Relaxed structures from a DFT study of these cases:
- bulk polar (Pca21) Hf0.5Zr0.5O2; ordered alloy, stress-free
- bulk rock-salt TiN; stress-free
- a shorted capacitor of polar (Pca21) Hf0.5Zr0.5O2 (001) between Ti-ended TiN(111) electrodes; 8 cation planes thick, ordered alloy, rock-salt TiN strained to fit the film, abrupt single-domain model

They can include metastable forms, forms that only their symmetry keeps from distorting, and reference structures, such as a clean host or a free molecule. Many lattices were held, and may come from another functional. Learned potentials proposed many of the starting structures, and made any amorphous part.

A periodic stack of film and electrode (24 Hf, 30 N, 102 O, 40 Ti and 24 Zr atoms), relaxed in r2SCAN+rVV10 with its third lattice vector free:
220
Lattice="5.2453 0 0 0.0046 15.1053 0 -2.3957 5.0211 30.2378" pbc="T T T"
Hf 5.21 9.868 0.003
Zr 2.594 12.539 0.038
O 0.819 1.453 0.721
O 3.479 5.899 0.698
O 0.846 6.525 0.731
O 3.441 0.806 0.811
O 3.502 10.942 0.792
O 0.863 11.488 0.782
O 4.089 3.455 1.047
O 1.45 3.887 1.066
O 4.118 8.517 1.106
O 1.468 13.911 1.118
O 1.482 8.897 1.213
O 4.141 13.573 1.192
Hf 0.196 2.49 2.406
Zr 2.824 4.862 2.4
Hf 0.23 7.534 2.461
Zr 2.838 9.896 2.491
Hf 0.22 12.565 2.469
Zr 2.835 14.927 2.488
O 1.923 1.497 3.206
O 4.582 5.868 3.199
O 1.954 6.528 3.2
O 4.611 10.899 3.248
O 1.977 11.584 3.224
O 4.572 0.859 3.264
O 3.867 3.497 3.659
O 1.227 3.855 3.669
O 3.897 8.516 3.699
O 1.253 8.892 3.738
O 3.895 13.557 3.738
O 1.239 13.93 3.722
Zr 2.501 2.489 4.964
Hf -0.123 4.834 4.954
Zr 2.51 7.515 4.992
Hf -0.109 9.874 5.003
Zr 2.512 12.566 5.015
Hf -0.119 14.917 5.002
O 3.382 5.817 5.703
O 0.744 6.508 5.72
O 3.376 10.859 5.712
O 3.377 15.903 5.727
O 0.759 1.475 5.758
O 0.756 11.55 5.76
O 4.093 3.466 6.236
O 1.446 3.854 6.235
O 4.088 8.503 6.245
O 1.447 8.881 6.255
O 4.09 13.548 6.277
O 1.446 13.931 6.272
Hf 0.218 2.501 7.516
Zr 2.838 4.837 7.508
Hf 0.21 7.522 7.505
Zr 2.826 9.889 7.518
Hf 0.22 12.581 7.533
Zr 2.838 14.931 7.537
O 1.973 6.546 8.205
O -0.647 10.891 8.244
O 1.962 1.518 8.263
O 4.589 5.846 8.263
O 1.967 11.591 8.256
O -0.646 15.93 8.28
O 3.897 3.476 8.794
O 1.256 3.868 8.796
O 3.896 8.519 8.764
O 1.251 8.895 8.768
O 3.901 13.559 8.813
O 1.257 13.944 8.815
Zr 2.511 7.516 10.021
Hf -0.115 9.878 10.021
Zr 2.501 2.5 10.075
Hf -0.13 4.821 10.054
Zr 2.5 12.582 10.072
Hf -0.12 14.911 10.074
O 0.734 6.525 10.732
O 3.372 10.863 10.726
O 3.369 5.822 10.777
O 0.743 11.55 10.815
O 3.374 15.896 10.792
O 0.748 16.595 10.82
O 4.078 3.466 11.348
O 1.437 3.867 11.349
O 4.079 8.522 11.279
O 1.438 8.881 11.277
O 4.086 13.544 11.355
O 1.435 13.937 11.354
Hf 0.191 7.517 12.51
Zr 2.805 9.908 12.518
Hf 0.225 2.504 12.605
Zr 2.85 4.868 12.616
Hf 0.226 12.561 12.612
Zr 2.848 14.925 12.609
O 1.937 6.571 13.25
O -0.616 5.836 13.289
O -0.696 10.892 13.323
O 1.989 11.603 13.275
O 1.984 16.637 13.34
O -0.634 15.916 13.369
O 3.838 8.524 13.797
O 1.194 8.902 13.8
O 3.941 3.457 13.898
O 1.278 3.904 13.902
O 3.928 13.526 13.899
O 1.3 13.956 13.902
Zr 2.416 7.61 15.073
Hf -0.206 9.787 15.083
Zr 2.457 2.59 15.154
Hf -0.193 4.838 15.174
Zr 2.449 12.553 15.18
Hf -0.16 14.816 15.151
O 3.361 5.905 15.599
O 0.821 11.42 15.678
O 3.744 16.211 16.006
O 1.1 16.289 15.991
O 0.886 6.332 16.131
O 3.595 11.071 16.148
O 3.921 8.512 16.333
O 1.272 8.852 16.346
O 1.158 3.699 16.429
O 3.817 13.69 16.43
O 3.817 3.643 16.467
O 1.183 13.75 16.456
Zr 2.46 5.177 17.437
Hf -0.137 12.24 17.431
Zr 2.468 15.15 17.483
Hf -0.16 17.356 17.459
Hf -0.003 7.58 17.749
Zr 2.615 9.851 17.778
O -1.062 5.913 18.255
O 1.565 11.535 18.299
O 1.096 16.181 18.583
O 3.718 16.367 18.594
O 3.557 8.324 18.842
O 0.895 9.089 18.843
O 1.582 6.477 18.852
O -1.005 10.984 18.864
O -0.236 13.546 18.94
O 2.381 3.895 18.953
O -0.061 3.421 19.125
O 2.567 13.983 19.144
Ti 0.991 4.921 20.248
Ti 3.589 6.621 20.158
Ti 0.972 10.81 20.168
Ti 3.64 12.505 20.26
Ti 3.612 3.443 20.362
Ti 1.001 7.87 20.443
Ti 3.624 9.556 20.438
Ti 0.989 13.95 20.368
Ti 3.57 15.421 20.37
Ti 0.937 17.093 20.365
N -0.79 4.963 21.365
N 1.849 12.451 21.384
N 1.858 15.493 21.434
N -0.767 17.016 21.432
N 1.883 6.42 21.493
N -0.751 7.948 21.459
N 1.872 9.478 21.468
N -0.741 10.994 21.509
N -0.807 13.976 21.495
N 1.811 18.541 21.481
Ti 2.701 4.947 22.609
Ti 0.083 12.472 22.625
Ti 0.11 15.513 22.618
Ti 2.735 17.005 22.621
Ti 0.053 6.434 22.669
Ti 2.733 7.948 22.669
Ti 0.114 9.479 22.681
Ti 2.682 10.994 22.676
Ti 2.719 13.976 22.69
Ti 0.095 18.535 22.668
N 0.964 4.946 23.869
N -1.656 6.451 23.884
N 0.975 7.96 23.899
N -1.64 9.469 23.904
N 0.978 10.975 23.904
N -1.651 12.472 23.904
N 0.976 13.97 23.886
N -1.644 15.491 23.869
N 0.976 17.013 23.858
N -1.659 18.538 23.872
Ti -0.775 4.941 25.108
Ti 1.864 6.445 25.11
Ti -0.761 10.982 25.15
Ti -0.747 13.982 25.116
Ti 1.834 15.491 25.11
Ti -0.776 17.026 25.099
Ti 1.83 18.543 25.09
Ti -0.771 7.957 25.161
Ti 1.849 9.459 25.173
Ti 1.856 12.474 25.168
N 2.687 4.942 26.317
N 0.083 6.446 26.322
N 2.749 7.967 26.342
N 0.097 12.483 26.346
N 2.715 13.985 26.336
N 0.126 15.511 26.271
N 2.75 17.011 26.254
N 0.08 18.526 26.27
N 0.128 9.45 26.39
N 2.714 10.978 26.355
Ti 1.017 17.014 27.337
Ti 0.865 4.922 27.439
Ti 1.023 7.896 27.442
Ti -1.614 9.495 27.438
Ti -1.596 15.493 27.358
Ti -1.657 18.544 27.378
Ti -1.714 6.456 27.461
Ti 0.981 10.973 27.484
Ti -1.637 12.48 27.502
Ti 0.917 14.007 27.476
O 1.922 15.586 28.544
O -0.704 17.042 28.533
O -0.944 4.867 28.721
O 1.837 6.305 28.702
O -0.945 14.081 28.814
O 1.713 18.551 28.772
Hf 2.693 20.02 30.138
Zr 0.148 7.462 30.171
Hf 2.772 9.945 30.195
Zr 0.129 12.52 30.171

A periodic stack of film and electrode (24 Hf, 30 N, 102 O, 40 Ti and 24 Zr atoms), relaxed in r2SCAN+rVV10 with its third lattice vector free:
220
Lattice="5.2453 0 0 0.0046 15.1053 0 -1.9417 -2.058 30.1592" pbc="T T T"
O 3.385 0.937 0.624
O 0.749 1.568 0.643
O 3.425 6.007 0.699
O 0.787 11.611 0.738
O 0.824 6.556 0.807
O 3.45 11.057 0.775
O 4.021 3.59 1.069
O 1.376 14.044 1.083
O 1.373 3.938 1.218
O 4.037 8.607 1.207
O 1.392 9.03 1.208
O 4.02 13.694 1.229
Zr 2.741 -0.053 2.414
Hf 0.115 2.62 2.41
Zr 2.763 5.035 2.394
Hf 0.155 12.647 2.412
Hf 0.169 7.647 2.47
Zr 2.786 10.028 2.47
O 4.484 0.965 3.198
O 1.856 1.622 3.164
O 4.512 6.013 3.247
O 1.891 11.687 3.229
O 1.893 6.652 3.262
O 4.523 11.046 3.28
O 3.789 3.634 3.656
O 1.136 3.963 3.715
O 3.826 8.664 3.745
O 1.183 9.015 3.749
O 3.788 13.709 3.727
O 1.155 14.046 3.674
Hf -0.204 -0.073 4.949
Zr 2.425 2.621 4.94
Hf -0.187 4.967 4.969
Zr 2.452 7.66 5.009
Hf -0.176 10.002 5.006
Zr 2.444 12.692 4.981
O 3.305 0.929 5.706
O 0.677 1.594 5.729
O 3.323 5.97 5.745
O 3.321 11.006 5.75
O 0.694 6.624 5.782
O 0.698 11.664 5.781
O 4.02 3.601 6.226
O 1.383 3.969 6.243
O 1.379 14.052 6.241
O 4.032 8.649 6.285
O 1.39 9.011 6.286
O 4.031 13.682 6.265
Zr 2.761 -0.054 7.496
Hf 0.137 2.621 7.49
Zr 2.754 4.971 7.5
Hf 0.154 7.665 7.523
Zr 2.77 10.034 7.529
Hf 0.153 12.708 7.518
O 1.886 1.633 8.237
O 4.498 0.966 8.287
O 4.503 6.014 8.295
O 1.882 6.656 8.294
O 4.527 11.039 8.302
O 1.899 11.716 8.276
O 3.814 3.624 8.761
O 1.17 3.984 8.773
O 3.827 8.668 8.814
O 1.185 9.024 8.818
O 3.823 13.695 8.804
O 1.181 14.071 8.797
Zr 2.446 2.588 10.033
Hf -0.175 4.978 10.014
Hf -0.213 -0.067 10.054
Zr 2.456 7.663 10.052
Hf -0.178 10.009 10.054
Zr 2.441 12.715 10.063
O 0.652 1.622 10.76
O 3.346 6 10.817
O 3.333 11.016 10.823
O 0.706 11.667 10.812
O 3.324 0.948 10.86
O 0.719 6.618 10.872
O 4.022 3.637 11.263
O 1.383 3.981 11.307
O 1.364 14.057 11.337
O 4.056 8.65 11.359
O 1.411 9.01 11.359
O 4.007 13.688 11.364
Hf 0.125 2.649 12.522
Zr 2.769 4.978 12.548
Hf 0.194 7.674 12.594
Zr 2.807 10.021 12.598
Hf 0.152 12.682 12.568
Zr 2.735 -0.102 12.686
O 1.82 1.647 13.171
O -0.724 6.037 13.415
O 1.889 6.625 13.44
O -0.68 10.978 13.377
O 1.906 11.692 13.362
O -0.847 1.098 13.55
O 3.866 3.644 13.748
O 1.24 3.947 13.846
O 1.098 14.062 13.842
O 3.903 8.615 13.908
O 1.28 9.027 13.913
O 3.894 13.553 13.878
Zr 2.521 2.409 14.957
Hf -0.125 4.923 15.051
Hf -0.185 9.961 15.129
Zr 2.362 12.814 15.111
Hf -0.481 -0.097 15.176
Zr 2.467 7.668 15.175
O 0.919 1.312 15.981
O 3.738 11.314 16.04
O 1.176 6.233 16.114
O 1.095 11.343 16.089
O 3.843 3.795 16.159
O 3.81 6.306 16.153
O 0.921 13.812 16.344
O 1.231 3.702 16.376
O 1.156 8.801 16.435
O 3.824 8.821 16.43
O 3.689 1.326 16.471
O 3.655 13.781 16.592
Zr 2.179 0.106 17.226
Hf -0.189 2.674 17.443
Zr 2.512 5.022 17.437
Hf -0.108 7.409 17.387
Hf -0.214 12.366 17.419
Zr 2.485 10.121 17.544
O 0.769 1.316 18.703
O 3.317 2.99 18.673
O 0.68 10.745 18.665
O 3.34 11.993 18.69
O 0.64 13.567 18.883
O 3.231 -0.032 18.969
Ti 1.621 3.006 19.993
Ti -1.096 4.502 19.96
Ti 1.488 6.054 19.992
Ti 1.457 9.093 20.043
Ti -1.067 10.527 20.011
Ti -1.147 1.503 20.078
Ti -1.151 7.526 20.057
Ti 1.557 12.053 20.075
Ti -1.133 13.544 20.123
Ti 1.461 -0.021 20.153
N -0.216 2.996 21.136
N 2.387 4.524 21.139
N -0.251 6.03 21.099
N 2.342 7.555 21.096
N -0.267 -0.032 21.216
N 2.382 1.495 21.191
N -0.274 9.038 21.162
N 2.395 10.544 21.187
N -0.221 12.058 21.185
N 2.37 13.581 21.223
Ti 0.598 4.526 22.319
Ti 3.241 6.023 22.296
Ti 0.629 7.525 22.315
Ti 3.281 -0.007 22.387
Ti 0.647 1.503 22.366
Ti 3.235 3.013 22.358
Ti 3.232 9.034 22.353
Ti 0.599 10.558 22.373
Ti 3.262 12.061 22.384
Ti 0.661 13.554 22.421
N -1.115 -1.549 23.613
N 1.51 0.005 23.613
N -1.117 1.517 23.608
N 1.506 3.018 23.585
N -1.121 4.523 23.566
N 1.499 6.024 23.568
N -1.129 7.527 23.578
N 1.489 9.039 23.583
N -1.117 10.545 23.608
N 1.503 12.045 23.625
Ti 2.365 -1.514 24.841
Ti -0.264 -0.026 24.837
Ti -0.21 2.98 24.829
Ti 2.395 4.511 24.792
Ti -0.267 6.038 24.803
Ti 2.353 7.518 24.814
Ti -0.233 9.044 24.814
Ti 2.409 10.582 24.835
Ti 2.348 1.509 24.863
Ti -0.261 12.045 24.873
N 0.636 4.516 25.879
N 3.252 9.045 25.896
N 0.664 -1.524 26.023
N 3.291 -0.014 26.023
N 0.627 1.525 26.068
N 3.227 3.014 26.065
N 3.234 6.026 26.058
N 0.605 7.525 26.065
N 0.605 10.543 26.082
N 3.247 12.033 26.075
Ti -1.076 -1.581 27.124
Ti 1.564 0.033 27.123
Ti -1.126 4.553 27.142
Ti 1.473 5.963 27.138
Ti -1.153 7.589 27.147
Ti 1.502 8.994 27.146
Ti -1.1 1.472 27.2
Ti 1.515 12.096 27.207
Ti 1.406 3.095 27.301
Ti -1.217 10.457 27.306
O -0.14 -0.175 28.245
O 2.486 -1.364 28.264
O 0.44 4.584 28.304
O 3.06 8.965 28.328
O 2.22 1.504 28.437
O 2.822 4.122 28.463
O 0.188 9.421 28.459
O -0.44 12.075 28.465
O -1.025 6.618 28.838
O 1.604 6.934 28.835
O -0.424 2.222 28.898
O 2.192 11.339 28.897
Zr 0.449 0.593 30.072
Hf 3.205 2.93 30.072
Zr 0.532 5.655 30.09
Hf 3.15 7.875 30.096
Zr 0.575 10.591 30.083
Hf 3.085 12.913 30.067
